Relaxed structures from a DFT study of a Si vacancy near the interface of Si4O5N2 on Si(001)

They can include metastable forms and reference structures, such as a clean host or a free molecule. Learned potentials proposed many of the starting structures, and made any amorphous part.

A periodic cell (H6N22O54Si153), relaxed in r2SCAN:
235
Lattice="11.5491 0 0 0 11.5491 0 -0.5436 -0.5228 28.8671" pbc="T T T"
Si 9.671 3.589 0.069
O 10.906 7.411 0.13
O 0.453 0.095 0.2
Si 10.377 0.337 0.233
O 3.334 11.457 0.332
O 9.967 1.958 0.419
O 5.138 6.037 0.616
Si 4.973 11.285 0.612
Si 2.211 3.602 0.698
Si 4.574 7.551 0.68
Si 5.267 3.304 0.812
Si 9.482 7.504 1.012
Si 2.275 7.622 1.02
Si 1.856 11.483 1.087
O 5.566 8.099 1.852
Si 9.553 9.819 1.892
Si 5.518 5.244 2.043
Si 9.501 5.332 2.011
Si 5.584 1.485 2.142
Si 1.853 5.561 2.056
Si 1.805 1.889 2.296
Si 1.793 9.51 2.305
Si 5.54 9.699 2.278
Si 7.522 5.564 3.311
Si 7.626 1.775 3.441
Si 11.414 5.546 3.383
Si 7.639 9.723 3.363
Si 3.705 5.585 3.526
Si 11.32 9.523 3.459
Si 3.739 1.759 3.643
Si 11.355 1.841 3.581
Si 3.665 9.612 3.695
Si 7.564 7.612 4.612
Si 11.35 7.525 4.738
Si 7.503 3.711 4.785
Si 7.577 -0.059 4.876
Si 3.719 3.715 4.934
Si 11.379 3.744 4.895
Si 3.714 7.559 4.85
Si 11.376 11.428 4.852
Si 3.659 -0.08 5.048
Si 1.735 7.556 6.144
Si 5.684 7.575 6.125
Si 9.429 7.557 6.107
Si 9.478 -0.106 6.24
Si 9.421 3.74 6.205
Si 1.704 -0.104 6.288
Si 1.766 3.705 6.258
Si 5.648 3.72 6.255
Si 5.654 11.43 6.258
Si 1.728 9.47 7.541
Si 9.457 9.475 7.527
Si 1.736 1.801 7.629
Si 5.636 1.79 7.604
Si 9.465 1.813 7.591
Si 1.753 5.668 7.572
Si 5.652 5.679 7.558
Si 9.432 5.674 7.551
Si 5.638 9.47 7.552
Si 3.693 1.774 8.936
Si 3.704 5.672 8.922
Si 11.368 5.66 8.932
Si 3.667 9.485 8.876
Si 7.55 9.495 8.922
Si 11.375 9.492 8.912
Si 7.545 1.777 8.959
Si 11.376 1.796 8.974
Si 7.541 5.664 8.954
Si -0.161 -0.151 10.319
Si 3.674 -0.163 10.28
Si 7.534 -0.149 10.327
Si -0.163 3.719 10.3
Si 3.693 3.706 10.263
Si 7.529 3.708 10.279
Si -0.158 7.603 10.291
Si 3.668 7.61 10.284
Si 7.54 7.599 10.302
Si 1.782 3.677 11.643
Si 5.606 3.706 11.635
Si 9.446 3.662 11.622
Si 9.475 7.62 11.643
Si 5.593 7.674 11.631
Si 1.779 -0.163 11.69
Si 5.574 -0.151 11.668
Si 9.468 -0.145 11.689
Si 1.756 7.572 11.678
Si 9.49 5.626 12.855
Si 5.546 5.708 12.865
Si 5.57 1.772 13.019
Si 1.764 5.597 12.98
Si 1.759 1.767 13.061
Si 9.453 1.774 13.059
Si 1.815 9.476 13.094
Si 5.624 9.538 13.126
Si 9.459 9.507 13.087
Si 7.526 5.783 14.056
Si -0.206 5.445 14.263
Si 3.702 5.681 14.326
Si -0.173 1.717 14.445
Si 7.488 1.733 14.386
Si 3.683 1.821 14.445
Si -0.142 9.429 14.411
Si 3.722 9.469 14.543
Si 7.565 9.634 14.526
Si 7.336 3.864 15.297
Si -0.118 7.372 15.54
Si 7.534 7.557 15.603
Si -0.177 -0.229 15.82
Si 3.742 -0.091 15.83
Si -0.255 3.617 15.846
Si 3.621 3.813 15.76
Si 3.738 7.481 15.89
Si 7.627 -0.007 16.066
Si 9.076 3.861 16.759
Si 5.633 4.445 16.817
Si 9.492 7.091 16.784
Si 1.688 6.883 16.945
Si 1.754 0.175 17.041
Si 5.784 6.8 16.958
H 1.736 1.673 17.061
Si 1.712 4.373 17.078
Si 5.587 -0.042 17.325
N 9.293 5.433 17.416
Si 9.685 -0.038 17.485
O 8.314 2.763 17.793
O 1.365 7.842 18.248
O 5.365 10.106 18.22
N 5.662 1.339 18.448
O 6.053 3.949 18.364
N 9.774 7.636 18.426
O 10.252 1.12 18.537
O 6.283 6.974 18.517
O 9.467 10.238 18.472
Si 6.915 2.594 18.625
O 1.994 3.704 18.56
Si 9.706 6.006 18.953
Si 1.851 -0.061 19.378
Si 9.383 8.937 19.433
O 11.138 5.438 19.461
N 3.568 -0.109 19.631
O 3.411 8.661 19.575
Si 4.429 9.931 19.563
Si 1.802 8.367 19.707
Si 4.553 1.313 19.811
Si 7.138 7.053 19.894
Si 10.876 1.325 20.041
N 1.054 1.481 19.963
Si 1.933 3.03 20.039
N 7.798 8.656 20.028
O 7.424 2.3 20.124
N 8.485 5.914 20.125
N 1.186 9.986 20.076
N 3.493 2.516 20.585
O 1.347 7.092 20.697
O 7.562 -0.322 20.839
Si 0.443 5.684 20.826
O 10.365 9.027 20.775
O 5.409 9.694 20.826
O 10.6 -0.003 20.913
O 10.162 2.511 20.895
H 6.142 6.821 20.942
O 1.331 4.284 20.98
Si 7.011 9.726 21.091
Si -0.111 10.196 21.193
Si 7.067 1.172 21.258
N 5.383 1.16 21.367
Si 9.003 5.626 21.732
N 10.74 5.817 22.035
H 2.92 0.505 22.099
Si 3.887 1.606 22.088
O 8.602 4.14 22.227
Si 9.274 2.675 22.268
O 8.037 1.633 22.47
O 8.085 6.671 22.563
O 7.294 9.239 22.623
O 0.517 10.382 22.686
Si 7.204 7.781 23.329
O 5.614 7.391 23.379
O 10.227 2.499 23.558
O 3.93 2.052 23.657
Si 10.951 6.106 23.723
H 1.168 4.586 23.816
O 10.833 7.706 24.004
Si 0.988 10.889 24.18
H 7.042 4.371 24.333
O 2.495 -0.071 24.376
N 0.818 5.37 24.352
O 3.183 8.04 24.359
O 9.626 5.525 24.48
O 0.047 0.563 24.657
Si 4.673 7.478 24.696
Si 3.565 1.033 24.916
Si 10.466 1.679 24.931
N 7.811 7.713 24.932
N 0.853 9.47 25.126
N 7.088 4.927 25.176
O 9.748 9.9 25.225
Si 8.359 6.058 25.34
Si 10.871 8.74 25.255
O 4.895 0.241 25.386
O 9.127 0.914 25.432
O 4.575 5.997 25.392
Si 2.146 8.456 25.56
N 5.342 8.594 25.82
Si 1.28 5.483 26.016
Si 7.025 8.798 26.032
N 7.245 10.514 25.972
O 3.027 1.936 26.147
O 10.925 2.726 26.068
Si 8.877 10.994 26.067
Si 5.717 5.123 26.178
O 1.716 7.033 26.218
O 2.441 4.444 26.464
Si 5.908 -0.122 26.616
O 10.786 7.913 26.636
O 2.913 9.318 26.684
N 5.106 3.64 26.79
Si 3.408 3.265 27.034
N 8.828 6.114 26.977
N -0.089 5.222 27.058
Si 4.424 9.076 27.176
O 6.457 1.245 27.271
O 6.274 5.996 27.443
Si 10.414 6.537 27.411
Si 10.966 3.589 27.453
O 7.417 8.364 27.552
O 9.346 10.971 27.615
Si 6.166 2.729 27.878
N 5.08 10.519 27.856
Si 7.592 6.787 27.978
O 7.666 3.284 28.206
O 4.385 7.87 28.23
O 0.6 2.91 28.344
H 1.231 7.26 28.513
N 3.208 2.958 28.748

A periodic cell (H6N22O54Si153, charge -4), relaxed in r2SCAN:
235
Lattice="11.5491 0 0 0 11.5491 0 -0.5436 -0.5228 28.8671" pbc="T T T"
O 0.554 11.403 0.139
O 10.906 7.314 0.183
O 3.39 11.344 0.34
Si 9.248 3.548 0.424
Si 10.5 0.248 0.487
O 5.163 6.025 0.589
Si 2.185 3.521 0.693
Si 4.582 7.533 0.675
Si 5.023 11.293 0.686
Si 5.206 3.249 0.843
Si 2.284 7.567 1.048
Si 9.471 7.445 1.075
Si 1.912 11.388 1.094
O 5.592 8.079 1.826
Si 9.548 9.678 1.947
Si 5.498 5.217 2.032
Si 1.796 5.495 2.045
Si 9.401 5.375 2.148
Si 5.591 1.471 2.209
Si 1.77 1.809 2.288
Si 5.582 9.663 2.312
Si 1.813 9.442 2.354
Si 11.122 1.693 3.241
Si 7.806 1.783 3.21
Si 11.378 5.476 3.418
Si 7.439 5.558 3.402
Si 7.657 9.664 3.421
Si 3.668 5.53 3.505
Si 11.329 9.437 3.501
Si 3.7 1.71 3.59
Si 3.693 9.558 3.719
Si 7.47 3.6 4.74
Si 7.515 7.585 4.686
Si 7.59 0.002 4.784
Si 11.341 3.54 4.757
Si 11.355 7.448 4.772
Si 11.385 11.434 4.771
Si 3.693 3.65 4.915
Si 3.704 7.499 4.861
Si 3.656 11.442 5.039
Si 9.414 3.673 6.128
Si 9.42 7.506 6.121
Si 1.698 3.639 6.177
Si 5.637 3.668 6.222
Si 1.731 7.502 6.165
Si 5.65 7.536 6.173
Si 1.677 11.396 6.243
Si 5.681 11.41 6.203
Si 9.481 11.418 6.168
Si 9.456 1.77 7.545
Si 1.734 5.581 7.535
Si 5.63 5.611 7.55
Si 9.43 5.595 7.516
Si 1.722 9.441 7.525
Si 5.62 9.467 7.538
Si 9.448 9.46 7.489
Si 5.622 1.748 7.583
Si 1.724 1.756 7.587
Si 3.675 1.735 8.909
Si 7.541 1.74 8.93
Si 11.363 1.762 8.939
Si 3.68 5.611 8.903
Si 7.536 5.614 8.928
Si 11.358 5.613 8.911
Si 3.655 9.467 8.871
Si 7.545 9.469 8.896
Si 11.361 9.467 8.891
Si -0.177 -0.172 10.303
Si 3.657 -0.186 10.278
Si 7.524 -0.181 10.311
Si -0.17 3.678 10.286
Si 3.681 3.657 10.255
Si 7.521 3.666 10.262
Si -0.172 7.568 10.263
Si 3.655 7.566 10.252
Si 7.532 7.564 10.27
Si 1.77 3.647 11.63
Si 9.437 3.635 11.607
Si 5.597 3.675 11.615
Si 1.749 7.549 11.643
Si 5.582 7.645 11.594
Si 9.464 7.599 11.619
Si 1.761 -0.179 11.681
Si 5.565 -0.177 11.655
Si 9.456 -0.167 11.679
Si 9.483 5.606 12.836
Si 5.542 5.682 12.839
Si 5.559 1.749 13.007
Si 1.753 5.582 12.955
Si 1.746 1.747 13.06
Si 9.441 1.752 13.055
Si 1.804 9.451 13.066
Si 5.61 9.508 13.106
Si 9.444 9.486 13.081
Si 7.515 5.766 14.045
Si -0.209 5.443 14.255
Si 3.695 5.673 14.307
Si -0.188 1.715 14.449
Si 7.476 1.726 14.386
Si 3.681 1.815 14.439
Si -0.147 9.417 14.401
Si 3.704 9.456 14.527
Si 7.548 9.616 14.529
Si 7.322 3.859 15.301
Si -0.129 7.365 15.537
Si 7.516 7.536 15.591
Si -0.198 -0.237 15.812
Si 3.737 -0.101 15.818
Si -0.26 3.625 15.843
Si 3.614 3.808 15.752
Si 3.723 7.473 15.878
Si 7.629 -0.028 16.053
Si 9.071 3.867 16.751
Si 5.622 4.451 16.804
Si 9.478 7.101 16.769
Si 5.773 6.791 16.944
Si 1.679 6.874 16.924
Si 1.741 0.184 17.021
H 1.71 1.68 17.075
Si 1.701 4.392 17.055
Si 5.588 -0.04 17.307
N 9.279 5.439 17.427
Si 9.679 -0.026 17.473
O 8.312 2.779 17.814
O 1.373 7.856 18.236
O 5.369 10.123 18.239
O 6.03 3.956 18.368
N 9.767 7.647 18.427
N 5.659 1.342 18.451
O 6.28 6.99 18.515
O 9.48 10.26 18.493
O 10.244 1.121 18.557
Si 6.901 2.61 18.615
O 1.983 3.729 18.56
Si 9.694 6.019 18.95
Si 1.844 -0.044 19.353
Si 9.387 8.95 19.427
O 11.119 5.453 19.484
N 3.558 -0.095 19.641
O 3.415 8.678 19.598
Si 4.429 9.951 19.57
Si 1.802 8.383 19.688
Si 4.544 1.327 19.803
Si 7.133 7.077 19.886
Si 10.873 1.333 20.046
N 1.05 1.5 19.967
Si 1.925 3.053 20.03
N 7.798 8.681 20.028
O 7.396 2.337 20.13
N 8.481 5.942 20.137
N 1.181 10.001 20.057
N 3.487 2.536 20.585
O 1.352 7.114 20.692
O 7.561 -0.287 20.827
Si 0.438 5.714 20.833
O 10.367 9.042 20.779
O 5.412 9.719 20.837
O 10.619 0.015 20.948
O 10.145 2.52 20.891
H 6.144 6.853 20.943
O 1.323 4.306 20.987
Si 7.019 9.757 21.085
Si -0.097 10.202 21.191
Si 7.049 1.201 21.25
N 5.369 1.165 21.365
Si 9.009 5.673 21.743
N 10.743 5.888 22.048
H 2.893 0.537 22.097
Si 3.878 1.62 22.087
O 8.618 4.177 22.226
Si 9.259 2.698 22.262
O 8.007 1.672 22.467
O 8.092 6.723 22.567
O 7.327 9.295 22.62
O 0.563 10.355 22.676
Si 7.236 7.845 23.348
O 5.646 7.469 23.39
O 10.208 2.492 23.541
O 3.955 2.05 23.658
Si 10.951 6.188 23.741
H 1.16 4.674 23.795
O 10.807 7.774 24.081
Si 1.023 10.894 24.167
N 0.855 5.485 24.318
O 2.531 -0.065 24.369
H 7.073 4.401 24.356
O 3.242 8.135 24.355
O 9.627 5.565 24.465
O 0.072 0.576 24.578
Si 4.72 7.553 24.722
Si 3.595 1.041 24.936
Si 10.52 1.702 24.92
N 7.845 7.78 24.942
N 0.888 9.503 25.144
N 7.09 4.992 25.174
O 4.924 0.259 25.423
O 4.592 6.063 25.381
Si 8.375 6.111 25.353
Si 10.91 8.777 25.367
O 9.806 9.949 25.426
O 9.22 0.958 25.527
Si 2.211 8.528 25.57
O -0.465 2.801 25.941
N 5.394 8.655 25.851
Si 1.338 5.564 25.986
N 7.309 10.583 26.05
O 3.028 1.955 26.137
Si 7.08 8.861 26.077
Si 5.717 5.171 26.19
O 1.819 7.092 26.211
Si 8.94 -0.476 26.253
O 2.455 4.467 26.39
Si 5.95 -0.065 26.675
O 10.886 7.92 26.725
O 2.975 9.409 26.671
N 5.06 3.703 26.786
Si 3.382 3.293 27.043
N -0.005 5.272 27.014
N 8.865 6.184 26.963
Si 4.467 9.13 27.218
O 6.477 1.343 27.255
Si -0.399 3.619 27.347
O 6.288 6.087 27.407
Si 10.452 6.524 27.459
O 7.473 8.398 27.581
O 9.349 -0.403 27.803
Si 6.062 2.788 27.918
N 5.138 10.558 27.904
Si 7.629 6.805 28.001
O 0.716 2.854 28.214
O 9.823 3.581 28.197
O 4.358 7.893 28.228
O 7.413 3.545 28.331
H 1.239 7.255 28.544
N 3.183 2.964 28.743

A periodic cell (H6N22O54Si153, charge -3, net moment 1 μB), relaxed in r2SCAN:
235
Lattice="11.5491 0 0 0 11.5491 0 -0.5436 -0.5228 28.8671" pbc="T T T"
O 10.908 7.316 0.182
O 0.537 11.425 0.163
O 3.382 11.354 0.345
Si 9.248 3.56 0.429
Si 10.481 0.255 0.491
O 5.16 6.029 0.593
Si 2.182 3.525 0.692
Si 4.582 7.539 0.678
Si 5.016 11.296 0.682
Si 5.2 3.251 0.842
Si 2.282 7.575 1.045
Si 9.473 7.451 1.066
Si 1.907 11.399 1.103
O 5.586 8.081 1.837
Si 5.494 5.219 2.032
Si 1.796 5.503 2.042
Si 9.548 9.686 1.955
Si 5.588 1.474 2.209
Si 9.401 5.385 2.154
Si 1.773 1.819 2.296
Si 5.575 9.669 2.311
Si 1.812 9.447 2.354
Si 11.128 1.693 3.248
Si 7.802 1.788 3.21
Si 11.381 5.48 3.419
Si 7.435 5.561 3.402
Si 7.649 9.675 3.422
Si 3.666 5.535 3.506
Si 11.331 9.444 3.505
Si 3.703 1.716 3.596
Si 3.69 9.565 3.722
Si 7.47 3.605 4.742
Si 7.513 7.591 4.681
Si 7.589 0.012 4.786
Si 11.34 3.544 4.754
Si 11.354 7.453 4.773
Si 11.386 11.437 4.778
Si 3.693 3.656 4.916
Si 3.702 7.503 4.859
Si 3.655 11.447 5.043
Si 9.415 3.675 6.129
Si 9.417 7.511 6.12
Si 1.698 3.64 6.179
Si 5.636 3.672 6.223
Si 1.73 7.507 6.165
Si 5.649 7.54 6.169
Si 1.678 11.402 6.248
Si 5.68 11.415 6.206
Si 9.479 11.423 6.17
Si 9.457 1.774 7.549
Si 1.732 5.587 7.537
Si 9.43 5.6 7.515
Si 1.72 9.445 7.527
Si 5.621 9.47 7.536
Si 9.447 9.464 7.491
Si 1.725 1.76 7.592
Si 5.622 1.753 7.585
Si 5.633 5.617 7.55
Si 3.676 1.739 8.912
Si 7.541 1.744 8.93
Si 11.364 1.765 8.942
Si 3.68 5.616 8.901
Si 7.538 5.616 8.928
Si 11.356 5.617 8.91
Si 3.655 9.47 8.868
Si 7.543 9.471 8.896
Si 11.361 9.47 8.89
Si 3.656 7.572 10.25
Si -0.174 -0.172 10.302
Si 3.659 -0.184 10.275
Si 7.526 -0.177 10.309
Si -0.17 3.682 10.284
Si 3.682 3.663 10.254
Si 7.524 3.669 10.263
Si -0.17 7.572 10.263
Si 7.534 7.566 10.269
Si 1.771 3.65 11.63
Si 9.439 3.637 11.608
Si 5.599 3.677 11.617
Si 1.749 7.55 11.647
Si 5.584 7.644 11.596
Si 9.465 7.598 11.62
Si 1.764 -0.18 11.681
Si 5.566 -0.174 11.654
Si 9.458 -0.166 11.676
Si 9.484 5.606 12.837
Si 5.543 5.684 12.842
Si 5.562 1.751 13.007
Si 1.755 5.581 12.958
Si 1.748 1.748 13.057
Si 9.444 1.752 13.052
Si 1.805 9.453 13.071
Si 5.614 9.51 13.104
Si 9.448 9.486 13.076
Si 7.518 5.767 14.043
Si -0.209 5.439 14.253
Si 3.697 5.67 14.307
Si -0.185 1.711 14.444
Si 7.479 1.724 14.382
Si 3.68 1.812 14.436
Si -0.149 9.415 14.4
Si 3.71 9.454 14.526
Si 7.553 9.616 14.52
Si 7.329 3.857 15.296
Si -0.126 7.361 15.535
Si 7.524 7.538 15.591
Si -0.19 -0.239 15.81
Si 3.739 -0.103 15.817
Si -0.259 3.618 15.841
Si 3.615 3.805 15.751
Si 3.73 7.47 15.876
Si 7.626 -0.024 16.054
Si 9.072 3.862 16.753
Si 5.625 4.447 16.802
Si 9.483 7.091 16.774
Si 5.778 6.793 16.946
Si 1.683 6.874 16.926
Si 1.747 0.178 17.023
H 1.722 1.675 17.061
Si 1.704 4.381 17.06
Si 5.585 -0.042 17.311
N 9.284 5.432 17.426
Si 9.681 -0.035 17.474
O 8.31 2.769 17.803
O 1.376 7.849 18.235
O 5.367 10.117 18.23
N 5.656 1.341 18.447
O 6.036 3.954 18.361
N 9.77 7.64 18.425
O 10.246 1.116 18.547
O 6.283 6.983 18.513
O 9.477 10.248 18.482
Si 6.902 2.605 18.614
O 1.985 3.72 18.559
Si 9.695 6.013 18.954
Si 1.845 -0.049 19.357
Si 9.387 8.943 19.427
O 11.123 5.448 19.481
N 3.56 -0.099 19.635
O 3.416 8.672 19.588
Si 4.429 9.945 19.567
Si 1.804 8.378 19.69
Si 4.544 1.323 19.805
Si 7.134 7.072 19.889
Si 10.871 1.327 20.042
N 1.049 1.494 19.961
Si 1.924 3.047 20.034
N 7.798 8.675 20.024
O 7.399 2.332 20.125
N 8.481 5.937 20.136
N 1.183 9.995 20.055
N 3.486 2.531 20.584
O 1.353 7.108 20.69
O 7.562 -0.291 20.819
Si 0.438 5.709 20.835
O 10.369 9.036 20.774
O 5.414 9.714 20.831
O 10.615 0.007 20.936
O 10.144 2.514 20.885
H 6.14 6.848 20.941
O 1.321 4.3 20.984
Si 7.02 9.753 21.083
Si 7.052 1.196 21.248
Si -0.097 10.198 21.191
N 5.371 1.163 21.361
Si 9.008 5.669 21.746
N 10.743 5.887 22.047
H 2.898 0.53 22.096
Si 3.881 1.616 22.089
O 8.62 4.172 22.223
Si 9.262 2.694 22.26
O 8.011 1.666 22.463
O 8.089 6.721 22.564
O 7.328 9.292 22.617
O 0.561 10.357 22.674
Si 7.235 7.843 23.348
O 5.645 7.468 23.39
O 10.212 2.489 23.538
O 3.956 2.048 23.658
Si 10.95 6.188 23.741
H 1.152 4.667 23.8
O 10.804 7.774 24.081
Si 1.023 10.893 24.167
N 0.852 5.484 24.319
O 2.531 -0.066 24.369
H 7.069 4.399 24.359
O 3.241 8.135 24.356
O 9.625 5.563 24.462
O 0.071 0.573 24.581
Si 4.719 7.553 24.721
Si 3.594 1.04 24.936
Si 10.519 1.7 24.92
N 7.844 7.779 24.941
N 0.887 9.501 25.143
N 7.09 4.99 25.177
O 4.923 0.259 25.424
O 4.591 6.064 25.385
Si 8.374 6.109 25.352
Si 10.909 8.778 25.368
O 9.806 9.95 25.438
O 9.219 0.959 25.529
Si 2.209 8.526 25.57
O -0.468 2.801 25.942
N 5.394 8.655 25.851
Si 1.337 5.563 25.985
O 3.028 1.954 26.139
Si 7.08 8.862 26.075
N 7.307 10.583 26.052
Si 5.716 5.172 26.191
O 1.816 7.091 26.212
Si 8.936 -0.473 26.255
O 2.453 4.466 26.391
Si 5.948 -0.065 26.674
O 10.887 7.919 26.726
O 2.972 9.405 26.676
N 5.059 3.703 26.789
Si 3.381 3.293 27.041
N -0.006 5.269 27.017
N 8.865 6.182 26.963
Si 4.466 9.13 27.216
O 6.477 1.341 27.261
Si -0.4 3.617 27.346
O 6.287 6.082 27.413
Si 10.452 6.523 27.456
O 7.472 8.399 27.58
O 9.337 -0.391 27.811
Si 6.058 2.785 27.918
N 5.134 10.56 27.905
Si 7.628 6.807 27.996
O 0.709 2.85 28.22
O 9.821 3.576 28.202
O 4.366 7.898 28.234
O 7.41 3.534 28.346
H 1.237 7.263 28.542
N 3.179 2.967 28.744

A periodic cell (H6N22O54Si153, charge -2), relaxed in r2SCAN:
235
Lattice="11.5491 0 0 0 11.5491 0 -0.5436 -0.5228 28.8671" pbc="T T T"
O 10.903 7.314 0.184
O 0.522 11.434 0.177
Si 9.245 3.563 0.435
O 3.372 11.359 0.351
Si 10.464 0.253 0.487
O 5.155 6.029 0.6
Si 2.176 3.524 0.692
Si 4.577 7.539 0.682
Si 5.007 11.296 0.68
Si 5.193 3.25 0.844
Si 2.276 7.577 1.045
Si 9.467 7.45 1.062
Si 1.898 11.404 1.109
O 5.575 8.08 1.849
Si 5.487 5.217 2.035
Si 1.79 5.504 2.042
Si 9.542 9.686 1.96
Si 5.58 1.473 2.212
Si 9.397 5.387 2.16
Si 1.766 1.822 2.303
Si 5.565 9.67 2.312
Si 1.805 9.448 2.356
Si 7.794 1.79 3.21
Si 11.123 1.699 3.256
Si 11.379 5.481 3.422
Si 7.428 5.561 3.405
Si 7.64 9.68 3.424
Si 3.658 5.537 3.507
Si 11.326 9.448 3.508
Si 3.697 1.717 3.6
Si 3.682 9.568 3.725
Si 7.465 3.606 4.745
Si 7.507 7.593 4.678
Si 7.582 0.016 4.787
Si 11.338 3.547 4.758
Si 11.349 7.457 4.774
Si 11.38 11.44 4.782
Si 3.687 3.659 4.918
Si 3.695 7.505 4.859
Si 3.648 11.45 5.046
Si 9.411 3.676 6.131
Si 9.409 7.514 6.119
Si 1.694 3.641 6.184
Si 5.63 3.675 6.225
Si 1.725 7.51 6.166
Si 5.643 7.541 6.167
Si 5.674 11.418 6.207
Si 9.473 11.425 6.171
Si 1.672 11.405 6.251
Si 1.728 5.591 7.543
Si 9.424 5.602 7.515
Si 1.714 9.448 7.528
Si 5.615 9.47 7.536
Si 9.441 9.466 7.492
Si 1.721 1.762 7.597
Si 5.617 1.755 7.587
Si 9.453 1.775 7.553
Si 5.628 5.621 7.553
Si 3.672 1.741 8.913
Si 7.535 1.746 8.93
Si 11.361 1.766 8.945
Si 3.676 5.62 8.903
Si 7.533 5.616 8.928
Si 11.35 5.619 8.91
Si 3.65 9.471 8.865
Si 7.536 9.472 8.897
Si 11.355 9.47 8.889
Si -0.176 -0.174 10.3
Si 3.655 -0.184 10.273
Si 7.522 -0.174 10.308
Si -0.176 3.684 10.283
Si 3.678 3.666 10.253
Si 7.52 3.67 10.263
Si -0.175 7.574 10.262
Si 3.651 7.578 10.25
Si 7.53 7.566 10.269
Si 9.435 3.636 11.608
Si 1.766 3.65 11.631
Si 5.595 3.677 11.619
Si 5.58 7.643 11.6
Si 9.461 7.595 11.621
Si 1.76 -0.183 11.68
Si 5.562 -0.171 11.653
Si 9.454 -0.167 11.673
Si 1.742 7.551 11.653
Si 9.479 5.604 12.839
Si 5.537 5.684 12.846
Si 5.561 1.749 13.009
Si 9.441 1.751 13.049
Si 1.752 5.578 12.961
Si 1.743 1.746 13.054
Si 1.8 9.454 13.078
Si 5.612 9.511 13.103
Si 9.447 9.485 13.07
Si 7.516 5.766 14.042
Si -0.216 5.432 14.251
Si 3.693 5.665 14.308
Si -0.188 1.703 14.439
Si 7.478 1.719 14.379
Si 3.672 1.806 14.433
Si -0.156 9.412 14.399
Si 3.712 9.452 14.525
Si 7.553 9.616 14.511
Si 7.331 3.852 15.291
Si -0.128 7.356 15.533
Si 7.529 7.541 15.592
Si 3.61 3.8 15.749
Si -0.187 -0.243 15.811
Si 3.735 -0.106 15.818
Si -0.266 3.606 15.839
Si 3.733 7.467 15.874
Si 7.618 -0.021 16.058
Si 9.067 3.855 16.757
Si 5.622 4.441 16.801
Si 9.485 7.078 16.782
Si 1.685 6.874 16.931
Si 1.746 0.17 17.028
H 1.73 1.668 17.048
Si 5.78 6.794 16.951
Si 1.703 4.365 17.07
Si 5.577 -0.045 17.317
N 9.283 5.423 17.427
Si 9.679 -0.045 17.477
O 8.303 2.756 17.793
O 1.373 7.838 18.238
O 5.359 10.108 18.222
N 5.647 1.339 18.443
O 6.037 3.951 18.354
N 9.769 7.632 18.424
O 10.243 1.109 18.538
O 6.282 6.973 18.513
O 9.47 10.232 18.47
Si 6.898 2.597 18.614
O 1.984 3.709 18.563
Si 9.693 6.005 18.961
Si 1.841 -0.057 19.364
Si 9.382 8.934 19.43
O 11.124 5.442 19.478
N 3.557 -0.106 19.629
O 3.412 8.665 19.579
Si 4.425 9.938 19.565
Si 1.802 8.37 19.696
Si 4.538 1.318 19.809
Si 7.13 7.063 19.896
Si 10.865 1.32 20.041
N 1.043 1.485 19.958
Si 1.92 3.037 20.042
N 7.793 8.667 20.021
O 7.397 2.323 20.121
N 8.477 5.928 20.137
N 1.179 9.987 20.055
N 3.482 2.522 20.587
O 1.35 7.1 20.69
O 7.558 -0.299 20.811
Si 0.433 5.701 20.84
O 10.367 9.027 20.771
O 5.411 9.707 20.825
O 10.607 -0.005 20.924
O 10.139 2.507 20.881
H 6.129 6.839 20.939
O 1.315 4.291 20.984
Si 7.017 9.746 21.084
Si 7.051 1.187 21.249
Si -0.102 10.191 21.193
N 5.369 1.157 21.359
Si 9.002 5.662 21.751
N 10.738 5.881 22.047
H 2.902 0.518 22.096
Si 3.88 1.608 22.096
O 8.614 4.163 22.22
Si 9.26 2.687 22.261
O 8.011 1.656 22.46
O 8.079 6.718 22.558
O 7.325 9.287 22.615
O 0.556 10.356 22.672
O 5.638 7.466 23.39
Si 7.228 7.838 23.35
O 10.211 2.485 23.536
O 3.954 2.042 23.661
Si 10.944 6.184 23.744
H 1.13 4.648 23.813
O 10.799 7.77 24.081
Si 1.017 10.89 24.17
N 0.846 5.477 24.32
O 2.525 -0.068 24.369
H 7.062 4.39 24.364
O 3.235 8.132 24.357
O 9.616 5.558 24.457
O 0.064 0.569 24.581
Si 4.712 7.549 24.723
Si 3.588 1.035 24.941
Si 10.514 1.696 24.92
N 7.839 7.774 24.942
N 0.881 9.498 25.143
N 7.083 4.985 25.18
O 4.917 0.255 25.427
O 4.585 6.061 25.387
Si 8.367 6.103 25.352
Si 10.902 8.774 25.368
O 9.799 9.946 25.438
O 9.211 0.957 25.527
Si 2.202 8.522 25.572
O -0.476 2.796 25.945
N 5.388 8.651 25.854
Si 1.331 5.559 25.987
O 3.022 1.95 26.142
Si 7.074 8.858 26.075
N 7.3 10.579 26.053
Si 5.709 5.168 26.192
O 1.808 7.087 26.213
Si 8.928 -0.475 26.251
O 2.446 4.463 26.396
Si 5.942 -0.069 26.676
O 10.879 7.916 26.727
O 2.965 9.399 26.681
N 5.054 3.699 26.793
Si 3.374 3.29 27.042
N -0.012 5.265 27.021
N 8.86 6.175 26.964
Si 4.46 9.127 27.218
O 6.471 1.336 27.266
Si -0.405 3.612 27.347
O 6.281 6.076 27.417
Si 10.447 6.52 27.456
O 7.468 8.395 27.581
O 9.328 -0.391 27.81
Si 6.051 2.78 27.92
N 5.125 10.557 27.908
Si 7.621 6.804 27.994
O 0.702 2.845 28.223
O 9.818 3.565 28.209
O 4.364 7.899 28.242
O 7.404 3.524 28.358
H 1.23 7.265 28.543
N 3.172 2.965 28.748
